Relaxed point defects in Ba2ZnO3 (C2/c)

Each is one defect in a periodic cell, named by the atoms that it adds and removes. Nearby atoms may have rearranged, and its site needn't be the most stable one. Unless it was free, the lattice is the bulk crystal's, which may come from another functional.

One interstitial Ag atom (AgBa24O36Zn12, charge -3), relaxed in r2SCAN:
73
Lattice="-8.7734 -5.6882 -0.0256 -8.7734 5.6882 -0.0256 0.7622 0 -12.5602" pbc="T T T"
O -11.162 -2.94 -12.264
O -9.119 -0.929 -12.167
O -3.696 -1.195 -12.088
O -6.628 4.638 -12.14
Ba -12.555 -1.021 -11.7
Ba -6.455 -1.002 -11.574
Ba -9.761 4.533 -11.616
O -9.337 1.959 -10.974
O -6.499 -3.699 -10.904
Ag -3.771 1.774 -10.776
Ba -9.297 -3.263 -10.674
Ba -12.594 2.214 -10.602
Ba -6.846 2.574 -10.638
Zn -15.498 0.084 -10.538
Zn -9.491 0.053 -10.548
Zn -3.543 -0.405 -9.903
O -11.163 -0.055 -9.471
O -8.38 5.516 -9.478
O -2.385 -1.89 -9.352
O -14.189 -0.919 -9.39
O -8.198 -0.853 -9.362
O -5.287 -1.055 -9.153
Zn -1.35 0.164 -8.459
Zn -12.783 -0.044 -8.323
Zn -6.742 -0.035 -8.303
Ba -6.865 -3.231 -8.184
Ba -9.749 2.211 -8.223
O -6.913 1.902 -7.961
Ba -4.135 2.352 -7.906
O -9.8 -3.597 -7.846
O -13.109 1.806 -7.843
Ba -7.095 4.592 -7.276
Ba -9.813 -1.155 -7.24
Ba -3.83 -1.381 -7.051
O -9.789 4.597 -6.77
O -12.552 -1.121 -6.674
O -6.912 -1.095 -6.594
O -7.071 -4.567 -5.849
O -10.028 1.145 -5.791
O -4.136 1.052 -5.741
Ba -9.876 -4.499 -5.373
Ba -12.81 1.153 -5.333
Ba -6.937 1.188 -5.306
O -6.662 3.75 -4.678
O -9.659 -1.967 -4.578
O -3.689 -1.982 -4.456
Ba -9.867 3.356 -4.368
Ba -7.044 -2.355 -4.319
Ba -12.744 -2.336 -4.317
Zn -15.7 -0.038 -4.285
Zn -9.892 -0.06 -4.216
Zn -4.017 -0.064 -4.147
O -5.754 -0.057 -3.217
O -11.542 -0.039 -3.153
O -14.478 1.116 -3.219
O -8.622 1.074 -3.188
O -8.603 5.659 -3.246
O -2.766 1.052 -3.081
Zn -13.221 0.008 -2.15
Zn -7.4 -0.024 -2.069
Zn -1.424 -0.015 -2.047
Ba -4.404 -2.326 -1.873
O -13.66 -1.866 -1.894
Ba -7.394 3.423 -1.919
Ba -10.319 -2.364 -1.69
O -7.545 -1.929 -1.671
O -10.522 3.763 -1.733
Ba -4.535 1.156 -1.054
Ba -7.291 -4.455 -0.957
Ba -10.25 1.224 -0.979
O -13.024 1.149 -0.565
O -9.778 -4.682 -0.487
O -7.301 1.209 -0.537

One interstitial Ag atom (AgBa24O36Zn12, charge -2, atomic moments summing to 0.5 μB), loosely relaxed in r2SCAN:
73
Lattice="-8.7734 -5.6882 -0.0256 -8.7734 5.6882 -0.0256 0.7622 0 -12.5602" pbc="T T T"
O -11.121 -2.835 -12.236
O -9.123 -0.871 -12.177
O -3.757 -1.246 -12.07
O -6.688 4.587 -12.128
Ba -12.577 -0.97 -11.694
Ba -6.528 -1.101 -11.637
Ba -9.706 4.591 -11.641
O -6.364 -3.768 -10.918
O -9.374 1.999 -10.894
Ba -9.225 -3.256 -10.696
Ag -3.528 1.831 -10.701
Ba -6.802 2.476 -10.67
Ba -12.491 2.265 -10.575
Zn -15.444 0.035 -10.536
Zn -9.505 0.057 -10.532
Zn -3.752 -0.418 -10.154
O -11.164 -0.012 -9.452
O -8.32 5.592 -9.461
O -14.171 -0.955 -9.35
O -8.252 -0.951 -9.367
O -2.331 -1.501 -9.249
O -5.355 -1.106 -9.217
Zn -1.246 0.017 -8.42
Zn -6.818 -0.1 -8.318
Zn -12.776 -0.031 -8.311
Ba -6.793 -3.291 -8.207
Ba -9.818 2.228 -8.204
O -6.981 1.834 -7.999
O -10.145 -3.765 -7.925
O -13.01 1.862 -7.863
Ba -4.197 2.388 -7.884
Ba -9.838 -1.229 -7.239
Ba -7.08 4.556 -7.246
Ba -3.896 -1.276 -7.061
O -12.555 -1.102 -6.662
O -9.758 4.558 -6.723
O -6.887 -1.144 -6.612
O -7.077 -4.574 -5.875
O -9.977 1.103 -5.827
O -4.156 1.074 -5.736
Ba -9.893 -4.52 -5.35
Ba -12.787 1.165 -5.324
Ba -6.964 1.158 -5.314
O -6.659 3.735 -4.678
O -9.656 -1.978 -4.58
O -3.709 -1.96 -4.497
Ba -9.885 3.343 -4.359
Ba -7.033 -2.364 -4.323
Ba -12.771 -2.329 -4.303
Zn -15.694 -0.042 -4.3
Zn -9.882 -0.067 -4.222
Zn -4.028 -0.046 -4.138
O -8.597 5.626 -3.256
O -11.529 -0.006 -3.158
O -5.748 -0.037 -3.187
O -14.469 1.108 -3.23
O -8.63 1.069 -3.165
O -2.77 1.066 -3.076
Zn -13.198 0.029 -2.139
Zn -7.393 -0.016 -2.057
Zn -1.415 0.002 -2.06
Ba -4.421 -2.31 -1.883
O -13.661 -1.842 -1.869
Ba -7.377 3.399 -1.929
Ba -10.312 -2.329 -1.691
O -7.555 -1.936 -1.681
O -10.547 3.792 -1.727
Ba -7.281 -4.485 -0.966
Ba -4.509 1.18 -1.001
Ba -10.269 1.255 -0.969
O -13.013 1.184 -0.554
O -9.773 -4.648 -0.502
O -7.241 1.187 -0.496

One interstitial Ag atom (AgBa24O36Zn12, atomic moments summing to 0.7 μB), relaxed in r2SCAN:
73
Lattice="-8.7734 -5.6882 -0.0256 -8.7734 5.6882 -0.0256 0.7622 0 -12.5602" pbc="T T T"
O -9.6 -1.114 -12.153
O -6.844 4.684 -12.18
O -3.771 -1.149 -12.144
Ba -0.924 -1.022 -11.737
Ba -12.39 -1.236 -11.639
Ba -6.594 -1.145 -11.628
Ag -5.183 1.691 -11.542
O -6.361 -3.688 -10.876
O -2.904 1.673 -10.907
O -9.635 1.95 -10.929
Ba -9.302 -3.323 -10.681
Ba -12.424 2.273 -10.698
Zn -15.333 0.103 -10.593
Zn -3.6 -0.128 -10.453
Zn -9.564 0.019 -10.528
Ba -7.364 2.872 -10.247
O -14.111 -0.974 -9.451
O -8.208 -0.982 -9.456
O -8.214 5.501 -9.492
O -2.357 -1.186 -9.361
O -11.163 -0.177 -9.407
O -5.233 -0.023 -9.364
Zn -6.921 0.042 -8.358
Zn -1.062 -0.032 -8.368
Zn -12.803 -0.002 -8.346
Ba -3.958 2.331 -8.341
Ba -6.867 -3.362 -8.185
Ba -10.051 2.29 -8.109
O -10.039 -3.787 -8.021
O -13.019 1.923 -7.978
O -7.311 1.909 -7.855
Ba -9.829 -1.209 -7.259
Ba -4.008 -1.171 -7.209
Ba -6.893 4.503 -7.147
O -12.663 -1.163 -6.758
O -6.786 -1.148 -6.757
O -9.682 4.541 -6.734
O -4.157 1.118 -5.893
O -7.026 -4.578 -5.837
O -10.071 1.097 -5.842
Ba -9.791 -4.524 -5.421
Ba -12.772 1.16 -5.348
Ba -6.907 1.177 -5.338
O -3.754 -1.951 -4.606
O -9.529 -1.939 -4.635
O -6.583 3.72 -4.594
Ba -12.734 -2.365 -4.443
Ba -6.903 -2.334 -4.402
Ba -9.848 3.34 -4.355
Zn -9.845 -0.031 -4.256
Zn -3.984 -0.029 -4.277
Zn -15.632 -0.059 -4.245
O -2.621 1.042 -3.286
O -14.387 1.042 -3.179
O -8.562 1.067 -3.207
O -8.5 5.579 -3.186
O -11.476 -0.001 -3.149
O -5.585 0.045 -3.097
Zn -13.128 -0.071 -2.087
Zn -7.302 -0.024 -2.114
Zn -1.351 -0.021 -2.147
Ba -10.153 -2.255 -1.969
Ba -4.423 -2.366 -1.941
Ba -7.195 3.321 -1.838
O -13.326 -2.006 -1.745
O -7.525 -1.941 -1.742
O -10.59 3.799 -1.734
Ba -4.057 1.137 -1.131
Ba -7.272 -4.499 -0.991
Ba -10.246 1.21 -0.97
O -10.062 -4.51 -0.601
O -13.13 1.058 -0.469
O -7.532 1.06 -0.483

One interstitial Ag atom (AgBa24O36Zn12, charge +2, atomic moments summing to 0.9 μB), relaxed in r2SCAN:
73
Lattice="-8.7734 -5.6882 -0.0256 -8.7734 5.6882 -0.0256 0.7622 0 -12.5602" pbc="T T T"
O -9.585 -1.111 -12.157
O -15.061 -1.032 -12.216
O -4.007 -1.115 -12.088
Ba -8.667 3.968 -12.147
Ba -12.391 -1.218 -11.655
Ba -6.687 -1.113 -11.708
Ag -1.72 0.052 -11.116
O -3.355 1.846 -10.868
O -6.384 -3.69 -10.834
O -9.162 1.887 -10.847
Ba -12.398 2.329 -10.708
Ba -9.264 -3.133 -10.56
Zn -9.519 0.029 -10.51
Zn -4.047 -0.033 -10.485
Zn -15.3 0.076 -10.549
Ba -6.453 2.299 -10.45
O -8.417 5.493 -9.838
O -11.165 -0.079 -9.461
O -14.14 -1.014 -9.405
O -8.213 -1.014 -9.392
O -2.498 -0.96 -9.416
O -5.362 0.212 -9.209
Zn -12.788 0.039 -8.365
Zn -1.015 0.022 -8.363
Zn -7.04 0.059 -8.245
Ba -3.818 2.347 -8.155
Ba -9.873 2.358 -8.238
Ba -6.863 -3.307 -8.106
O -9.965 -3.755 -8.01
O -13.029 1.963 -8.005
O -7.299 1.98 -7.896
Ba -4.005 -1.157 -7.17
Ba -9.856 -1.148 -7.2
Ba -6.904 4.512 -7.18
O -12.641 -1.103 -6.761
O -9.672 4.59 -6.806
O -6.793 -1.111 -6.681
O -10.031 1.124 -5.854
O -7.091 -4.538 -5.814
O -4.071 1.143 -5.834
Ba -9.826 -4.511 -5.356
Ba -12.767 1.202 -5.357
Ba -6.891 1.211 -5.336
O -9.604 -1.953 -4.606
O -3.716 -1.909 -4.598
O -6.607 3.814 -4.627
Ba -12.717 -2.301 -4.429
Ba -9.84 3.341 -4.423
Ba -6.971 -2.289 -4.337
Zn -15.701 0.036 -4.229
Zn -9.841 -0.026 -4.249
Zn -3.983 0.004 -4.212
O -11.479 -0.053 -3.151
O -14.399 1.094 -3.161
O -8.562 1.094 -3.206
O -5.641 0.029 -3.124
O -2.702 1.079 -3.121
O -17.302 0.01 -3.034
Zn -1.509 -0.064 -2.087
Zn -13.146 -0.029 -2.094
Zn -7.317 0.043 -2.076
Ba -7.097 3.35 -2.067
Ba -10.254 -2.399 -1.95
Ba -4.36 -2.314 -1.949
O -10.564 3.697 -1.85
O -13.322 -1.964 -1.755
O -7.648 -1.871 -1.69
Ba -10.262 1.066 -1.065
Ba -7.202 -4.434 -0.96
Ba -4.408 1.181 -0.975
O -13.036 1.119 -0.48
O -7.245 1.217 -0.448
O -1.518 0.906 -0.291

One interstitial C atom (Ba24CO36Zn12, charge +2), loosely relaxed in r2SCAN:
73
Lattice="-8.7734 -5.6882 -0.0256 -8.7734 5.6882 -0.0256 0.7622 0 -12.5602" pbc="T T T"
O -3.862 -1.172 -12.124
O -9.61 -1.14 -12.125
O -6.695 4.518 -12.072
Ba -6.593 -1.214 -11.656
Ba -12.428 -1.195 -11.591
Ba -9.471 4.501 -11.619
O -6.241 -3.777 -10.935
O -9.212 1.92 -10.882
O -3.36 1.904 -10.899
Ba -12.399 2.312 -10.665
Ba -9.505 -3.39 -10.629
Ba -6.569 2.306 -10.645
Zn -15.33 0.001 -10.515
Zn -9.472 0.006 -10.515
Zn -3.65 -0.012 -10.513
O -8.195 -1.114 -9.476
O -5.321 -0.074 -9.486
O -8.204 -5.646 -9.421
O -14.042 -1.057 -9.414
O -2.346 -1.053 -9.429
O -11.082 -0.028 -9.384
Zn -6.939 -0.002 -8.386
Ba -6.869 -3.385 -8.291
Zn -12.756 0 -8.342
Zn -1.086 0.045 -8.334
Ba -9.84 2.344 -8.218
Ba -3.994 2.315 -8.205
O -7.228 1.909 -7.993
O -10.137 -3.726 -7.941
O -13.021 1.917 -7.948
Ba -9.805 -1.17 -7.323
Ba -3.966 -1.164 -7.272
Ba -6.947 4.504 -7.255
O -6.85 -1.151 -6.78
O -12.537 -1.173 -6.738
O -9.756 4.643 -6.723
O -7.149 -4.586 -5.893
O -9.93 1.054 -5.851
O -4.19 1.103 -5.848
Ba -9.808 -4.484 -5.36
Ba -12.633 1.081 -5.396
Ba -6.998 1.177 -5.407
O -6.654 3.754 -4.662
Ba -6.431 -2.457 -4.636
O -3.786 -1.944 -4.616
Ba -12.954 -2.383 -4.427
Ba -9.903 3.497 -4.376
Zn -15.71 -0.022 -4.291
Zn -4.028 -0.009 -4.227
Zn -9.837 0.278 -4.091
O -8.881 -1.569 -3.751
O -11.458 -0.189 -3.202
O -14.356 0.971 -3.23
O -8.609 1.504 -3.184
O -8.593 5.604 -3.187
O -5.697 -0.022 -3.131
O -2.748 1.048 -3.141
C -8.209 -1.39 -2.622
Zn -7.36 0.327 -2.174
O -7.706 -2.453 -2.114
Zn -13.115 -0.06 -2.099
Zn -1.444 -0.002 -2.03
Ba -4.314 -2.373 -1.891
Ba -7.294 3.452 -1.94
Ba -10.692 -2.446 -1.734
O -13.401 -1.974 -1.676
O -10.574 3.781 -1.671
Ba -7.253 -4.674 -0.912
Ba -4.485 1.093 -0.912
Ba -10.207 1.206 -0.909
O -12.97 1.083 -0.493
O -7.176 1.149 -0.454
O -10.008 -4.595 -0.428

One interstitial C atom (Ba24CO36Zn12, charge +4), loosely relaxed in r2SCAN:
73
Lattice="-8.7734 -5.6882 -0.0256 -8.7734 5.6882 -0.0256 0.7622 0 -12.5602" pbc="T T T"
O -6.086 4.296 -12.436
O -9.46 -1.114 -12.124
O -3.803 -1.082 -12.112
Ba -9.621 4.437 -11.658
Ba -6.539 -1.147 -11.584
Ba -12.093 -1.141 -11.417
O -6.334 -3.739 -10.922
O -9.095 1.916 -10.945
O -3.2 1.961 -10.893
Ba -9.34 -3.424 -10.689
Ba -12.47 2.358 -10.627
Zn -9.352 0.03 -10.463
Zn -3.635 0.084 -10.498
Zn -15.222 0.177 -10.29
Ba -6.618 2.454 -10.322
O -8.174 5.383 -9.596
O -2.393 -1.071 -9.45
O -13.996 -1.038 -9.495
O -5.321 0.173 -9.475
O -8.148 -1.108 -9.42
O -11.038 0.086 -9.38
Zn -1.046 -0.035 -8.403
Zn -12.726 0.011 -8.329
Zn -6.932 0.023 -8.338
Ba -9.907 2.325 -8.238
Ba -3.825 2.305 -8.185
O -9.963 -3.798 -8.051
Ba -6.988 -3.315 -8.131
O -13.113 1.909 -7.999
O -7.334 1.898 -7.882
Ba -4.071 -1.161 -7.286
Ba -9.814 -1.179 -7.214
Ba -6.924 4.475 -7.189
O -12.618 -1.175 -6.758
O -9.739 4.569 -6.792
O -6.777 -1.127 -6.743
O -7.036 -4.598 -5.862
O -4.185 1.109 -5.877
O -10.131 1.104 -5.753
Ba -9.847 -4.489 -5.402
Ba -12.89 1.087 -5.432
Ba -7.007 1.133 -5.392
O -9.5 -1.945 -4.605
O -3.991 -1.933 -4.631
Ba -10.271 3.412 -4.619
O -6.641 3.743 -4.636
Ba -6.877 -2.414 -4.473
Ba -12.844 -2.413 -4.414
Zn -15.7 -0.028 -4.281
Zn -4.078 0.007 -4.252
Zn -9.996 -0.094 -4.214
O -8.57 -5.649 -3.202
O -14.439 1.045 -3.167
O -2.72 1.036 -3.201
O -11.589 -0.409 -3.009
O -5.642 0.193 -3.047
O -8.703 0.889 -3.017
Ba -7.884 3.278 -2.477
Zn -7.33 -0.206 -2.319
Zn -1.445 -0.044 -2.13
Zn -13.155 0.126 -2.083
Ba -10.013 -2.4 -1.972
Ba -4.457 -2.275 -1.91
O -10.53 3.719 -1.816
O -7.41 -1.959 -1.622
O -13.979 -2.034 -1.311
Ba -7.276 -4.548 -0.966
Ba -10.395 1.139 -0.914
Ba -4.121 1.104 -0.917
O -10.005 -4.679 -0.494
C -6.186 3.356 -0.468
O -13.048 1.094 -0.43
O -6.581 2.126 -0.358

One interstitial C atom (Ba24CO36Zn12, atomic moments summing to 1.4 μB), loosely relaxed in r2SCAN:
73
Lattice="-8.7734 -5.6882 -0.0256 -8.7734 5.6882 -0.0256 0.7622 0 -12.5602" pbc="T T T"
O -9.606 -1.135 -12.155
O -3.805 -1.104 -12.152
O -6.707 4.601 -12.164
Ba -6.629 -1.165 -11.664
Ba -12.392 -1.13 -11.699
Ba -9.437 4.467 -11.688
O -9.092 1.912 -10.951
O -3.496 2.087 -11.018
O -6.373 -3.732 -10.942
Ba -9.534 -3.391 -10.688
Zn -3.79 0.196 -10.705
Ba -12.535 2.25 -10.728
Ba -6.498 2.367 -10.68
Zn -15.318 0.034 -10.561
Zn -9.469 0.028 -10.55
O -14.007 -1.043 -9.513
O -5.327 -0.013 -9.523
O -11.109 0.079 -9.471
O -2.334 -1.689 -9.44
O -8.217 -1.039 -9.427
C -2.335 -0.389 -9.439
O -16.895 -0.012 -9.41
Zn -12.748 0.014 -8.392
Zn -6.909 0.034 -8.377
Ba -6.95 -3.322 -8.231
Zn -0.88 0.197 -8.173
Ba -9.685 2.249 -8.205
Ba -3.913 2.295 -8.222
O -13.127 1.901 -7.987
O -7.077 1.956 -7.97
O -9.95 -3.601 -7.892
Ba -4.012 -1.221 -7.227
Ba -9.829 -1.131 -7.236
Ba -6.816 4.521 -7.248
O -12.611 -1.138 -6.781
O -9.639 4.582 -6.754
O -6.74 -1.088 -6.748
O -7.066 -4.554 -5.858
O -4.102 1.131 -5.875
O -9.98 1.159 -5.836
Ba -12.771 1.188 -5.388
Ba -6.897 1.202 -5.352
Ba -9.822 -4.47 -5.312
O -9.549 -1.91 -4.618
O -3.704 -1.931 -4.633
O -6.61 3.77 -4.616
Ba -12.759 -2.313 -4.416
Ba -6.926 -2.313 -4.397
Ba -9.849 3.382 -4.402
Zn -15.681 -0.005 -4.277
Zn -3.979 -0.012 -4.27
Zn -9.823 0.007 -4.237
O -17.333 -0.007 -3.183
O -11.487 -0.019 -3.187
O -5.64 -0.003 -3.2
O -14.415 1.103 -3.205
O -8.557 1.108 -3.17
O -2.715 1.066 -3.164
Zn -13.144 0.01 -2.13
Zn -7.285 0.002 -2.102
Zn -1.451 -0.019 -2.065
Ba -10.218 -2.314 -1.963
Ba -7.283 3.376 -1.954
Ba -4.356 -2.302 -1.95
O -13.429 -1.907 -1.757
O -7.593 -1.912 -1.738
O -10.504 3.753 -1.725
Ba -7.311 -4.487 -1.002
Ba -10.204 1.194 -0.988
Ba -4.381 1.216 -1.038
O -10.106 -4.562 -0.483
O -7.135 1.136 -0.492
O -13 1.165 -0.534

One interstitial C atom (Ba24CO36Zn12, charge -2), loosely relaxed in r2SCAN:
73
Lattice="-8.7734 -5.6882 -0.0256 -8.7734 5.6882 -0.0256 0.7622 0 -12.5602" pbc="T T T"
O -9.521 -1.079 -12.163
O -6.727 4.616 -12.182
O -3.74 -1.19 -12.114
Ba -9.533 4.576 -11.701
Ba -12.34 -1.188 -11.629
Ba -6.453 -1.126 -11.609
O -4.432 2.134 -11.071
O -9.401 1.953 -10.968
O -6.234 -3.737 -10.897
C -3.036 1.916 -10.849
Ba -9.327 -3.37 -10.685
Ba -12.352 2.303 -10.656
Ba -6.807 2.452 -10.706
Zn -15.3 0.041 -10.576
Zn -9.475 0.026 -10.549
Zn -3.385 -0.046 -10.417
O -8.149 -0.987 -9.456
O -8.164 5.548 -9.465
O -14.04 -0.975 -9.435
O -5.126 -0.274 -9.363
O -11.067 0.045 -9.379
O -2.248 -1.311 -9.336
Zn -6.803 -0.014 -8.373
Zn -1.036 -0.028 -8.362
Zn -12.735 0.013 -8.342
Ba -4.036 2.308 -8.313
Ba -6.868 -3.364 -8.217
Ba -9.778 2.278 -8.227
O -7.095 1.907 -8.009
O -9.921 -3.814 -7.905
O -13.034 1.92 -7.944
Ba -9.829 -1.253 -7.294
Ba -6.872 4.488 -7.254
Ba -3.899 -1.228 -7.204
O -6.769 -1.157 -6.729
O -12.586 -1.144 -6.743
O -9.642 4.521 -6.722
O -7.005 -4.596 -5.871
O -9.967 1.075 -5.893
O -4.1 1.079 -5.834
Ba -9.837 -4.551 -5.373
Ba -12.757 1.161 -5.37
Ba -6.878 1.152 -5.383
O -9.573 -1.985 -4.614
O -3.671 -1.966 -4.573
O -6.58 3.711 -4.626
Ba -12.724 -2.368 -4.417
Ba -6.946 -2.365 -4.378
Ba -9.826 3.307 -4.383
Zn -15.658 -0.06 -4.294
Zn -9.827 -0.063 -4.282
Zn -3.987 -0.043 -4.211
O -5.68 -0.089 -3.201
O -11.481 -0.005 -3.21
O -14.412 1.055 -3.212
O -8.556 1.06 -3.242
O -8.546 5.582 -3.229
O -2.732 1.052 -3.123
Zn -13.124 -0.02 -2.117
Zn -7.338 -0.047 -2.115
Zn -1.409 -0.02 -2.095
Ba -10.243 -2.359 -1.875
Ba -4.34 -2.329 -1.924
Ba -7.24 3.36 -1.935
O -13.397 -1.933 -1.775
O -7.58 -1.959 -1.723
O -10.488 3.752 -1.736
Ba -7.236 -4.49 -0.96
Ba -10.211 1.181 -1.003
Ba -4.454 1.185 -0.872
O -9.859 -4.577 -0.563
O -12.993 1.141 -0.533
O -7.364 1.106 -0.527

One interstitial C atom (Ba24CO36Zn12, charge -1, atomic moments summing to 0.6 μB), loosely relaxed in r2SCAN:
73
Lattice="-8.7734 -5.6882 -0.0256 -8.7734 5.6882 -0.0256 0.7622 0 -12.5602" pbc="T T T"
O -9.618 -1.158 -12.157
O -3.889 -1.108 -12.212
O -6.696 4.619 -12.163
Ba -6.614 -1.159 -11.661
Ba -12.407 -1.106 -11.696
Ba -9.467 4.442 -11.629
O -3.579 2.133 -11.09
O -9.07 1.867 -10.957
O -6.385 -3.721 -10.94
Ba -9.579 -3.444 -10.676
Zn -3.711 0.187 -10.721
Ba -12.54 2.259 -10.719
Ba -6.462 2.362 -10.683
Zn -15.331 0.04 -10.548
Zn -9.464 -0.015 -10.547
O -14.013 -1.049 -9.512
O -5.326 0.003 -9.549
O -11.108 0.053 -9.471
O -2.336 -1.742 -9.444
O -8.206 -1.059 -9.425
C -2.338 -0.362 -9.445
O -16.896 0.007 -9.386
Zn -12.749 -0.002 -8.395
Zn -6.89 0.032 -8.39
Ba -6.982 -3.327 -8.227
Zn -0.971 0.191 -8.165
Ba -3.864 2.247 -8.234
Ba -9.679 2.256 -8.222
O -13.145 1.877 -7.981
O -7.061 1.961 -7.972
O -9.867 -3.553 -7.819
Ba -3.978 -1.242 -7.282
Ba -6.831 4.53 -7.253
Ba -9.811 -1.104 -7.238
O -12.597 -1.151 -6.784
O -6.752 -1.072 -6.746
O -9.56 4.582 -6.702
O -4.096 1.126 -5.871
O -7.041 -4.545 -5.829
O -9.997 1.177 -5.824
Ba -12.783 1.194 -5.402
Ba -6.885 1.221 -5.369
Ba -9.793 -4.465 -5.306
O -9.548 -1.9 -4.607
O -3.7 -1.936 -4.643
O -6.587 3.777 -4.602
Ba -12.747 -2.312 -4.43
Ba -6.921 -2.298 -4.401
Ba -9.847 3.385 -4.399
Zn -15.674 -0.002 -4.258
Zn -3.978 -0.022 -4.275
Zn -9.833 0.017 -4.236
O -17.324 -0.004 -3.158
O -11.492 -0.016 -3.188
O -5.651 -0.002 -3.218
O -14.42 1.122 -3.192
O -8.558 1.119 -3.183
O -2.713 1.056 -3.163
Zn -13.15 0.013 -2.137
Zn -7.296 0 -2.115
Ba -4.36 -2.306 -1.955
Zn -1.451 -0.025 -2.048
Ba -7.285 3.389 -1.951
Ba -10.23 -2.314 -1.949
O -13.432 -1.903 -1.769
O -7.616 -1.91 -1.752
O -10.506 3.751 -1.709
Ba -7.321 -4.467 -0.982
Ba -10.196 1.191 -0.976
Ba -4.406 1.222 -1.043
O -12.983 1.173 -0.551
O -10.11 -4.564 -0.478
O -7.162 1.144 -0.521

One interstitial C atom (Ba24CO36Zn12, charge +1, atomic moments summing to 0.6 μB), loosely relaxed in r2SCAN:
73
Lattice="-8.7734 -5.6882 -0.0256 -8.7734 5.6882 -0.0256 0.7622 0 -12.5602" pbc="T T T"
O -9.634 -1.154 -12.083
O -3.857 -1.172 -12.13
O -6.701 4.503 -12.068
Ba -6.616 -1.233 -11.703
Ba -12.415 -1.189 -11.597
Ba -9.467 4.471 -11.616
O -6.25 -3.78 -10.927
O -9.186 1.907 -10.881
O -3.376 1.911 -10.885
Ba -12.411 2.319 -10.659
Ba -6.547 2.282 -10.661
Ba -9.508 -3.404 -10.623
Zn -15.333 -0.004 -10.519
Zn -9.465 0.003 -10.501
Zn -3.651 -0.011 -10.522
O -8.186 -1.118 -9.46
O -5.321 -0.09 -9.501
O -8.2 -5.648 -9.406
O -14.035 -1.052 -9.415
O -2.344 -1.039 -9.422
O -11.071 -0.015 -9.364
Zn -6.925 -0.001 -8.385
Ba -6.865 -3.366 -8.265
Zn -12.748 0.006 -8.336
Zn -1.083 0.051 -8.309
Ba -3.988 2.327 -8.198
Ba -9.828 2.35 -8.216
O -13.016 1.926 -7.965
O -7.21 1.916 -8.002
O -10.126 -3.719 -7.931
Ba -9.79 -1.165 -7.28
Ba -3.978 -1.165 -7.259
Ba -6.932 4.504 -7.243
O -6.81 -1.135 -6.77
O -12.537 -1.163 -6.732
O -9.731 4.642 -6.713
O -7.101 -4.573 -5.869
O -9.95 1.073 -5.865
O -4.157 1.12 -5.861
Ba -12.682 1.114 -5.38
Ba -6.972 1.198 -5.4
Ba -9.756 -4.439 -5.313
O -6.601 3.766 -4.662
O -3.79 -1.943 -4.617
Ba -6.511 -2.385 -4.519
Ba -12.903 -2.374 -4.402
Ba -9.915 3.473 -4.383
Zn -15.691 -0.02 -4.271
Zn -3.988 -0.005 -4.244
Zn -9.817 0.225 -4.113
O -9.035 -1.661 -3.893
O -11.489 -0.075 -3.198
O -14.374 1.002 -3.199
O -2.699 1.038 -3.165
O -8.601 1.515 -3.229
O -8.584 5.556 -3.184
O -5.622 0.087 -3.14
C -8.345 -1.394 -2.68
Zn -7.369 0.249 -2.252
O -7.894 -2.522 -2.101
Zn -13.124 -0.034 -2.077
Zn -1.443 -0.022 -2.031
Ba -7.282 3.416 -1.952
Ba -4.297 -2.38 -1.887
Ba -10.627 -2.435 -1.74
O -13.412 -1.95 -1.675
O -10.563 3.755 -1.669
Ba -7.285 -4.653 -0.937
Ba -4.459 1.109 -0.934
Ba -10.172 1.154 -0.946
O -12.971 1.099 -0.464
O -7.185 1.099 -0.5
O -10.073 -4.644 -0.408

One interstitial C atom (Ba24CO36Zn12, charge +3, atomic moments summing to 0.5 μB), loosely relaxed in r2SCAN:
73
Lattice="-8.7734 -5.6882 -0.0256 -8.7734 5.6882 -0.0256 0.7622 0 -12.5602" pbc="T T T"
O -14.838 -1.175 -12.474
O -9.501 -1.151 -12.105
O -3.769 -1.096 -12.108
Ba -9.655 4.413 -11.673
Ba -6.531 -1.176 -11.592
Ba -12.066 -1.182 -11.378
O -6.347 -3.763 -10.907
O -9.149 1.914 -10.948
O -3.122 1.917 -10.873
Ba -9.315 -3.452 -10.703
Ba -12.479 2.33 -10.648
Zn -9.351 0.028 -10.48
Zn -3.627 0.063 -10.489
Zn -15.223 0.146 -10.306
Ba -6.681 2.464 -10.347
O -8.173 5.308 -9.609
O -14 -1.065 -9.482
O -5.32 0.195 -9.486
O -8.148 -1.102 -9.43
O -2.396 -1.096 -9.431
O -11.044 0.064 -9.377
Zn -1.03 -0.059 -8.406
Zn -12.738 0.008 -8.327
Zn -6.924 0.017 -8.345
Ba -9.905 2.316 -8.232
Ba -3.826 2.276 -8.211
O -9.944 -3.822 -8.051
Ba -6.993 -3.324 -8.101
O -13.128 1.901 -8.006
O -7.325 1.891 -7.884
Ba -4.057 -1.179 -7.273
Ba -9.819 -1.189 -7.237
Ba -6.923 4.448 -7.172
O -12.649 -1.19 -6.772
O -6.775 -1.13 -6.75
O -9.72 4.549 -6.788
O -4.135 1.093 -5.884
O -7.044 -4.602 -5.84
O -10.196 1.074 -5.831
Ba -9.838 -4.524 -5.383
Ba -12.917 1.11 -5.412
Ba -6.983 1.128 -5.362
O -9.594 -1.974 -4.649
O -3.926 -1.95 -4.641
Ba -10.195 3.343 -4.593
O -6.633 3.731 -4.603
Ba -12.806 -2.402 -4.438
Ba -6.933 -2.345 -4.399
Zn -10.014 -0.095 -4.257
Zn -15.707 -0.032 -4.251
Zn -4.064 -0.007 -4.247
O -8.708 0.916 -3.192
O -2.729 1.034 -3.178
O -14.456 1.081 -3.166
O -8.595 5.638 -3.211
O -5.674 0.093 -3.107
O -11.616 -0.359 -3.037
Ba -7.839 3.201 -2.405
Zn -7.346 -0.088 -2.098
Zn -1.458 -0.078 -2.126
Zn -13.19 0.127 -2.06
Ba -10.07 -2.39 -1.978
Ba -4.464 -2.297 -1.931
O -10.523 3.686 -1.795
O -7.485 -2.023 -1.728
O -13.959 -1.792 -1.372
Ba -7.322 -4.5 -1.005
Ba -10.353 1.102 -0.957
Ba -4.178 1.106 -0.929
O -10.039 -4.692 -0.502
O -13.017 1.105 -0.411
C -6.105 3.6 -0.448
O -6.358 2.367 -0.217
